Relaxed structures: F-43m GaN(100) on Fm-3m LiF(100)

4 cells of GaN(100) on 5 of LiF(100), with [01-1] along [01-3]; the film is strained by −1.4% and −1.4% in the plane and +1.5% along its normal. The learned potential PET-MAD placed the film on the substrate, for up to three pairs of terminations. DFT then relaxed up to 6 Å on each side of the interface, with the rest of the substrate held and the rest of the film rigid, and the same atoms of each slab alone.

The strained slab of F-43m GaN(100) alone (36 Ga and 36 N atoms), relaxed in r2SCAN+rVV10:
72
Lattice="2.8046 5.6093 0 -5.6093 2.8046 0 0 0 33.6" pbc="T T F"
Ga -2.503 3.743 7.067
Ga 1.704 5.145 7.067
N -1.014 2.998 7.664
N -3.993 4.487 7.664
N 0.214 5.89 7.665
N -2.416 7.205 7.665
Ga -1.802 1.639 8.815
Ga -4.607 3.042 8.815
Ga -0.4 4.444 8.815
Ga -3.205 5.846 8.815
N -0.398 0.943 9.965
N -3.207 2.335 9.965
N 1 3.738 9.965
N -1.8 5.15 9.965
Ga 0.301 2.34 11.101
Ga -2.504 3.743 11.098
Ga 1.703 5.145 11.098
Ga -1.102 6.547 11.102
N -1.103 3.042 12.237
N -3.905 4.443 12.237
N 0.302 5.845 12.237
N -2.506 7.249 12.237
Ga -1.804 1.639 13.373
Ga -4.608 3.042 13.373
Ga -0.401 4.444 13.373
Ga -3.206 5.846 13.373
N -0.401 0.938 14.514
N -3.206 2.34 14.514
N 1.001 3.743 14.514
N -1.804 5.145 14.514
Ga 0.3 2.34 15.655
Ga -2.505 3.743 15.655
Ga 1.702 5.145 15.655
Ga -1.103 6.547 15.655
N -1.103 3.041 16.797
N -3.907 4.444 16.797
N 0.3 5.846 16.797
N -2.505 7.248 16.797
Ga -1.804 1.639 17.938
Ga -4.608 3.042 17.938
Ga -0.401 4.444 17.938
Ga -3.206 5.846 17.938
N -0.401 0.938 19.079
N -3.206 2.34 19.079
N 1.001 3.743 19.079
N -1.804 5.145 19.079
Ga 0.3 2.34 20.221
Ga -2.505 3.743 20.221
Ga 1.702 5.145 20.221
Ga -1.103 6.547 20.221
N -1.103 3.041 21.362
N -3.907 4.444 21.362
N 0.3 5.846 21.362
N -2.505 7.248 21.362
Ga -1.803 1.64 22.496
Ga -4.608 3.042 22.497
Ga -0.401 4.444 22.497
Ga -3.206 5.846 22.496
N -0.405 0.938 23.633
N -3.204 2.338 23.634
N 1.003 3.741 23.634
N -1.807 5.145 23.633
Ga 0.3 2.339 24.777
Ga -2.505 3.742 24.777
Ga 1.702 5.144 24.777
Ga -1.102 6.546 24.777
N -1.146 2.954 25.928
N -3.865 4.527 25.928
N 0.342 5.929 25.928
N -2.548 7.161 25.928
Ga -4.607 3.038 26.509
Ga -0.4 4.441 26.509

The interface (45 F, 36 Ga, 45 Li and 36 N atoms), relaxed in r2SCAN+rVV10:
162
Lattice="2.8046 5.6093 0 -5.6093 2.8046 0 0 0 51.84" pbc="T T F"
F -1.398 1.402 6.5
F -4.202 4.207 6.5
F -1.398 4.207 6.5
F 1.407 4.207 6.5
F -1.398 7.011 6.5
Li -2.803 2.803 6.582
Li 0.001 2.803 6.582
Li -2.803 5.607 6.582
Li 0.001 5.607 6.582
Li -2.803 8.412 6.582
Li -1.398 1.404 8.516
F -5.607 2.804 8.527
F -2.802 2.804 8.527
F 0.003 2.804 8.527
Li -4.203 4.209 8.516
Li -1.398 4.209 8.516
Li 1.407 4.209 8.516
F -2.802 5.609 8.527
F 0.003 5.609 8.527
Li -1.398 7.013 8.516
Li 0 0 10.516
F -1.402 1.402 10.516
Li -2.805 2.805 10.516
Li 0 2.805 10.516
F -4.207 4.207 10.516
F -1.402 4.207 10.516
F 1.402 4.207 10.516
Li -2.805 5.609 10.516
Li 0 5.609 10.516
F -1.402 7.012 10.516
F 0 0 12.499
Li -1.402 1.402 12.499
F -2.805 2.805 12.499
F 0 2.805 12.499
Li -4.207 4.207 12.499
Li -1.402 4.207 12.499
Li 1.402 4.207 12.499
F -2.805 5.609 12.499
F 0 5.609 12.499
Li -1.402 7.012 12.499
Li 0 0 14.482
F -1.402 1.402 14.482
Li -2.805 2.805 14.482
Li 0 2.805 14.482
F -4.207 4.207 14.482
F -1.402 4.207 14.482
F 1.402 4.207 14.482
Li -2.805 5.609 14.482
Li 0 5.609 14.482
F -1.402 7.012 14.482
F 0 0 16.465
Li -1.402 1.402 16.465
F -2.805 2.805 16.465
F 0 2.805 16.465
Li -4.207 4.207 16.465
Li -1.402 4.207 16.465
Li 1.402 4.207 16.465
F -2.805 5.609 16.465
F 0 5.609 16.465
Li -1.402 7.012 16.465
Li 0.017 2.8 18.449
F -1.401 4.216 18.426
F -1.402 1.407 18.457
Li -2.814 2.799 18.455
F -4.198 4.211 18.46
F 1.407 4.208 18.46
Li -2.809 5.628 18.46
Li 0.018 5.621 18.457
F -1.396 7.008 18.467
Li -2.804 8.409 18.472
Li -1.372 4.207 20.294
F 0.002 2.845 20.424
F -2.809 8.401 20.435
Li -1.389 1.443 20.459
F -2.771 2.836 20.462
Li -4.195 4.227 20.461
Li 1.361 4.208 20.516
F -2.764 5.582 20.512
F -0.023 5.598 20.49
Li -1.385 6.987 20.497
Li 0.002 0.009 22.33
F -1.35 1.534 22.352
F -4.159 4.136 22.371
Li -2.873 2.757 22.536
F 1.365 4.231 22.494
F -1.441 7.006 22.486
Li -2.877 5.671 22.58
Li 0.17 2.605 22.794
Li 0.181 5.833 22.756
F -1.959 4.367 23.812
N 0.052 2.495 24.779
N 0.306 5.979 24.759
Ga -0.687 4.36 25.235
Ga -0.688 0.896 25.595
Ga -3.221 1.644 25.948
Ga 1.304 2.961 26.046
N -4.604 2.689 26.72
N -2.763 5.33 26.903
N -1.716 1.419 27.142
N 0.004 4.052 27.057
Ga -3.667 4.001 28.035
Ga -2.338 6.842 28.051
Ga -0.866 2.747 28.171
Ga 0.532 5.501 28.166
N 0.56 1.949 29.225
N -0.914 6.211 29.241
N -2.306 3.397 29.267
N 1.946 4.778 29.257
Ga -0.164 0.577 30.383
Ga -2.992 1.98 30.388
Ga 1.232 3.366 30.378
Ga -1.594 4.803 30.387
N -1.581 1.28 31.521
N -4.385 2.682 31.521
N -0.178 4.084 31.521
N -2.983 5.487 31.521
Ga -0.879 2.682 32.662
Ga -3.684 4.084 32.662
Ga 0.523 5.487 32.662
Ga -2.282 6.889 32.662
N 0.523 1.981 33.804
N -2.282 3.383 33.804
N 1.925 4.785 33.804
N -0.879 6.188 33.804
Ga -0.178 0.579 34.945
Ga -2.983 1.981 34.945
Ga 1.224 3.383 34.945
Ga -1.581 4.785 34.945
N -1.581 1.28 36.086
N -4.385 2.682 36.086
N -0.178 4.084 36.086
N -2.983 5.487 36.086
Ga -0.879 2.682 37.227
Ga -3.684 4.084 37.227
Ga 0.523 5.487 37.227
Ga -2.282 6.889 37.227
N 0.523 1.981 38.369
N -2.282 3.383 38.369
N 1.925 4.785 38.369
N -0.879 6.188 38.369
Ga -0.178 0.579 39.51
Ga -2.983 1.981 39.51
Ga 1.224 3.383 39.51
Ga -1.581 4.785 39.51
N -4.387 2.679 40.648
N -0.18 4.081 40.648
N -1.579 1.281 40.659
N -2.982 5.488 40.659
Ga -0.874 2.695 41.788
Ga -3.692 4.071 41.777
Ga 0.515 5.473 41.777
Ga -2.276 6.902 41.788
N 0.525 1.971 42.934
N -2.292 3.381 42.934
N 1.915 4.784 42.934
N -0.878 6.178 42.934
Ga -0.404 0.677 44.063
Ga -2.766 1.858 44.06
Ga 1.441 3.26 44.06
Ga -1.807 4.884 44.063
N -1.53 1.38 45.282
N -2.933 5.587 45.282

The strained slab of F-43m GaN(100) alone (36 Ga and 36 N atoms), relaxed in r2SCAN+rVV10:
72
Lattice="2.8046 5.6093 0 -5.6093 2.8046 0 0 0 34.56" pbc="T T F"
N -4.578 4.62 7.008
N -1.242 6.457 7.018
Ga 0.086 0.791 8.157
Ga -3.077 1.86 8.159
Ga 1.281 3.186 8.159
Ga -1.472 5.074 8.159
N -1.496 1.323 9.204
N -0.094 4.132 9.204
N -4.3 2.729 9.393
N -2.9 5.532 9.393
Ga -0.807 2.734 10.39
Ga 0.62 5.526 10.392
Ga -3.593 4.127 10.486
Ga -2.203 6.938 10.485
N 0.581 2.04 11.574
N -2.175 3.418 11.58
N 1.989 4.841 11.58
N -0.769 6.221 11.575
Ga -0.101 0.632 12.713
Ga -2.89 2.018 12.713
Ga 1.298 3.429 12.713
Ga -1.484 4.83 12.713
N -1.496 1.325 13.85
N -4.3 2.727 13.85
N -0.093 4.13 13.85
N -2.898 5.532 13.85
Ga -0.794 2.727 14.991
Ga -3.599 4.13 14.991
Ga 0.608 5.532 14.991
Ga -2.197 6.934 14.991
N 0.608 2.026 16.133
N -2.197 3.428 16.133
N 2.01 4.831 16.133
N -0.794 6.233 16.133
Ga -0.093 0.624 17.274
Ga -2.898 2.026 17.274
Ga 1.309 3.428 17.274
Ga -1.496 4.831 17.274
N -1.496 1.325 18.415
N -4.3 2.727 18.415
N -0.093 4.13 18.415
N -2.898 5.532 18.415
Ga -0.794 2.727 19.557
Ga -3.599 4.13 19.557
Ga 0.608 5.532 19.557
Ga -2.197 6.934 19.557
N 0.608 2.026 20.698
N -2.197 3.428 20.698
N 2.01 4.831 20.698
N -0.794 6.233 20.698
Ga -0.093 0.624 21.839
Ga -2.898 2.026 21.839
Ga 1.309 3.428 21.839
Ga -1.496 4.831 21.839
N -1.494 1.326 22.988
N -4.302 2.724 22.977
N -0.095 4.126 22.977
N -2.897 5.533 22.988
Ga -0.789 2.74 24.117
Ga -3.607 4.116 24.106
Ga 0.6 5.519 24.106
Ga -2.191 6.947 24.117
N 0.61 2.017 25.263
N -2.207 3.427 25.264
N 2 4.829 25.264
N -0.793 6.224 25.263
Ga -0.319 0.722 26.392
Ga -2.681 1.903 26.389
Ga 1.526 3.305 26.389
Ga -1.721 4.929 26.392
N -1.445 1.425 27.611
N -2.847 5.632 27.611
